Relaxed structures from a DFT study of a single Cu adatom on bare MgO(100)

They can include metastable forms and reference structures, such as a clean host or a free molecule. Learned potentials proposed many of the starting structures, and made any amorphous part.

A clean slab (48 Mg and 48 O atoms), relaxed in r2SCAN+rVV10 with the first 32 atoms held:
96
Lattice="11.8655 0 0 0 11.8655 0 0 0 19.7" pbc="T T F"
O 1.465 1.476 2
O 4.431 1.476 2
O 7.398 1.476 2
O 10.364 1.476 2
Mg 2.948 2.96 2.04
Mg 5.915 2.96 2.04
Mg 8.881 2.96 2.04
Mg 11.847 2.96 2.04
O 1.465 4.443 2
O 4.431 4.443 2
O 7.398 4.443 2
O 10.364 4.443 2
Mg 2.948 5.926 2.04
Mg 5.915 5.926 2.04
Mg 8.881 5.926 2.04
Mg 11.847 5.926 2.04
O 1.465 7.409 2
O 4.431 7.409 2
O 7.398 7.409 2
O 10.364 7.409 2
Mg 2.948 8.892 2.04
Mg 5.915 8.892 2.04
Mg 8.881 8.892 2.04
Mg 11.847 8.892 2.04
O 1.465 10.376 2
O 4.431 10.376 2
O 7.398 10.376 2
O 10.364 10.376 2
Mg 2.948 11.859 2.04
Mg 5.915 11.859 2.04
Mg 8.881 11.859 2.04
Mg 11.847 11.859 2.04
Mg 1.465 1.476 4.121
Mg 4.431 1.476 4.121
Mg 7.398 1.476 4.121
Mg 10.364 1.476 4.121
O 2.948 2.96 4.121
O 5.915 2.96 4.121
O 8.881 2.96 4.121
O 11.847 2.96 4.121
Mg 1.465 4.443 4.121
Mg 4.431 4.443 4.121
Mg 7.398 4.443 4.121
Mg 10.364 4.443 4.121
O 2.948 5.926 4.121
O 5.915 5.926 4.121
O 8.881 5.926 4.121
O 11.847 5.926 4.121
Mg 1.465 7.409 4.121
Mg 4.431 7.409 4.121
Mg 7.398 7.409 4.121
Mg 10.364 7.409 4.121
O 2.948 8.892 4.121
O 5.915 8.892 4.121
O 8.881 8.892 4.121
O 11.847 8.892 4.121
Mg 1.465 10.376 4.121
Mg 4.431 10.376 4.121
Mg 7.398 10.376 4.121
Mg 10.364 10.376 4.121
O 2.948 11.859 4.121
O 5.915 11.859 4.121
O 8.881 11.859 4.121
O 11.847 11.859 4.121
O 1.465 1.476 6.241
O 4.431 1.476 6.241
O 7.398 1.476 6.241
O 10.364 1.476 6.241
Mg 2.948 2.96 6.202
Mg 5.915 2.96 6.202
Mg 8.881 2.96 6.202
Mg 11.847 2.96 6.202
O 1.465 4.443 6.241
O 4.431 4.443 6.241
O 7.398 4.443 6.241
O 10.364 4.443 6.241
Mg 2.948 5.926 6.202
Mg 5.915 5.926 6.202
Mg 8.881 5.926 6.202
Mg 11.847 5.926 6.202
O 1.465 7.409 6.241
O 4.431 7.409 6.241
O 7.398 7.409 6.241
O 10.364 7.409 6.241
Mg 2.948 8.892 6.202
Mg 5.915 8.892 6.202
Mg 8.881 8.892 6.202
Mg 11.847 8.892 6.202
O 1.465 10.376 6.241
O 4.431 10.376 6.241
O 7.398 10.376 6.241
O 10.364 10.376 6.241
Mg 2.948 11.859 6.202
Mg 5.915 11.859 6.202
Mg 8.881 11.859 6.202
Mg 11.847 11.859 6.202

A clean slab (48 Mg and 48 O atoms), relaxed in rev-vdW-DF2 with the first 32 atoms held:
96
Lattice="11.8655 0 0 0 11.8655 0 0 0 19.7" pbc="T T F"
O 1.465 1.476 2
O 4.431 1.476 2
O 7.398 1.476 2
O 10.364 1.476 2
Mg 2.948 2.96 2.04
Mg 5.915 2.96 2.04
Mg 8.881 2.96 2.04
Mg 11.847 2.96 2.04
O 1.465 4.443 2
O 4.431 4.443 2
O 7.398 4.443 2
O 10.364 4.443 2
Mg 2.948 5.926 2.04
Mg 5.915 5.926 2.04
Mg 8.881 5.926 2.04
Mg 11.847 5.926 2.04
O 1.465 7.409 2
O 4.431 7.409 2
O 7.398 7.409 2
O 10.364 7.409 2
Mg 2.948 8.892 2.04
Mg 5.915 8.892 2.04
Mg 8.881 8.892 2.04
Mg 11.847 8.892 2.04
O 1.465 10.376 2
O 4.431 10.376 2
O 7.398 10.376 2
O 10.364 10.376 2
Mg 2.948 11.859 2.04
Mg 5.915 11.859 2.04
Mg 8.881 11.859 2.04
Mg 11.847 11.859 2.04
Mg 1.465 1.476 4.151
Mg 4.431 1.476 4.151
Mg 7.398 1.476 4.151
Mg 10.364 1.476 4.151
O 2.948 2.96 4.152
O 5.915 2.96 4.152
O 8.881 2.96 4.152
O 11.847 2.96 4.152
Mg 1.465 4.443 4.151
Mg 4.431 4.443 4.151
Mg 7.398 4.443 4.151
Mg 10.364 4.443 4.151
O 2.948 5.926 4.152
O 5.915 5.926 4.152
O 8.881 5.926 4.152
O 11.847 5.926 4.152
Mg 1.465 7.409 4.151
Mg 4.431 7.409 4.151
Mg 7.398 7.409 4.151
Mg 10.364 7.409 4.151
O 2.948 8.892 4.152
O 5.915 8.892 4.152
O 8.881 8.892 4.152
O 11.847 8.892 4.152
Mg 1.465 10.376 4.151
Mg 4.431 10.376 4.151
Mg 7.398 10.376 4.151
Mg 10.364 10.376 4.151
O 2.948 11.859 4.152
O 5.915 11.859 4.152
O 8.881 11.859 4.152
O 11.847 11.859 4.152
O 1.465 1.476 6.301
O 4.431 1.476 6.301
O 7.398 1.476 6.301
O 10.364 1.476 6.301
Mg 2.948 2.96 6.264
Mg 5.915 2.96 6.264
Mg 8.881 2.96 6.264
Mg 11.847 2.96 6.264
O 1.465 4.443 6.301
O 4.431 4.443 6.301
O 7.398 4.443 6.301
O 10.364 4.443 6.301
Mg 2.948 5.926 6.264
Mg 5.915 5.926 6.264
Mg 8.881 5.926 6.264
Mg 11.847 5.926 6.264
O 1.465 7.409 6.301
O 4.431 7.409 6.301
O 7.398 7.409 6.301
O 10.364 7.409 6.301
Mg 2.948 8.892 6.264
Mg 5.915 8.892 6.264
Mg 8.881 8.892 6.264
Mg 11.847 8.892 6.264
O 1.465 10.376 6.301
O 4.431 10.376 6.301
O 7.398 10.376 6.301
O 10.364 10.376 6.301
Mg 2.948 11.859 6.264
Mg 5.915 11.859 6.264
Mg 8.881 11.859 6.264
Mg 11.847 11.859 6.264

A clean slab (48 Mg and 48 O atoms), relaxed in PBEsol with the first 32 atoms held:
96
Lattice="11.8655 0 0 0 11.8655 0 0 0 19.7" pbc="T T F"
O 1.465 1.476 2
O 4.431 1.476 2
O 7.398 1.476 2
O 10.364 1.476 2
Mg 2.948 2.96 2.04
Mg 5.915 2.96 2.04
Mg 8.881 2.96 2.04
Mg 11.847 2.96 2.04
O 1.465 4.443 2
O 4.431 4.443 2
O 7.398 4.443 2
O 10.364 4.443 2
Mg 2.948 5.926 2.04
Mg 5.915 5.926 2.04
Mg 8.881 5.926 2.04
Mg 11.847 5.926 2.04
O 1.465 7.409 2
O 4.431 7.409 2
O 7.398 7.409 2
O 10.364 7.409 2
Mg 2.948 8.892 2.04
Mg 5.915 8.892 2.04
Mg 8.881 8.892 2.04
Mg 11.847 8.892 2.04
O 1.465 10.376 2
O 4.431 10.376 2
O 7.398 10.376 2
O 10.364 10.376 2
Mg 2.948 11.859 2.04
Mg 5.915 11.859 2.04
Mg 8.881 11.859 2.04
Mg 11.847 11.859 2.04
Mg 1.465 1.476 4.136
Mg 4.431 1.476 4.136
Mg 7.398 1.476 4.136
Mg 10.364 1.476 4.136
O 2.948 2.96 4.135
O 5.915 2.96 4.135
O 8.881 2.96 4.135
O 11.847 2.96 4.135
Mg 1.465 4.443 4.136
Mg 4.431 4.443 4.136
Mg 7.398 4.443 4.136
Mg 10.364 4.443 4.136
O 2.948 5.926 4.135
O 5.915 5.926 4.135
O 8.881 5.926 4.135
O 11.847 5.926 4.135
Mg 1.465 7.409 4.136
Mg 4.431 7.409 4.136
Mg 7.398 7.409 4.136
Mg 10.364 7.409 4.136
O 2.948 8.892 4.135
O 5.915 8.892 4.135
O 8.881 8.892 4.135
O 11.847 8.892 4.135
Mg 1.465 10.376 4.136
Mg 4.431 10.376 4.136
Mg 7.398 10.376 4.136
Mg 10.364 10.376 4.136
O 2.948 11.859 4.135
O 5.915 11.859 4.135
O 8.881 11.859 4.135
O 11.847 11.859 4.135
Mg 2.948 2.96 6.228
Mg 5.915 2.96 6.228
Mg 8.881 2.96 6.228
Mg 11.847 2.96 6.228
Mg 2.948 5.926 6.228
Mg 5.915 5.926 6.228
Mg 8.881 5.926 6.228
Mg 11.847 5.926 6.228
Mg 2.948 8.892 6.228
Mg 5.915 8.892 6.228
Mg 8.881 8.892 6.228
Mg 11.847 8.892 6.228
Mg 2.948 11.859 6.228
Mg 5.915 11.859 6.228
Mg 8.881 11.859 6.228
Mg 11.847 11.859 6.228
O 1.465 1.476 6.273
O 4.431 1.476 6.273
O 7.398 1.476 6.273
O 10.364 1.476 6.273
O 1.465 4.443 6.273
O 4.431 4.443 6.273
O 7.398 4.443 6.273
O 10.364 4.443 6.273
O 1.465 7.409 6.273
O 4.431 7.409 6.273
O 7.398 7.409 6.273
O 10.364 7.409 6.273
O 1.465 10.376 6.273
O 4.431 10.376 6.273
O 7.398 10.376 6.273
O 10.364 10.376 6.273
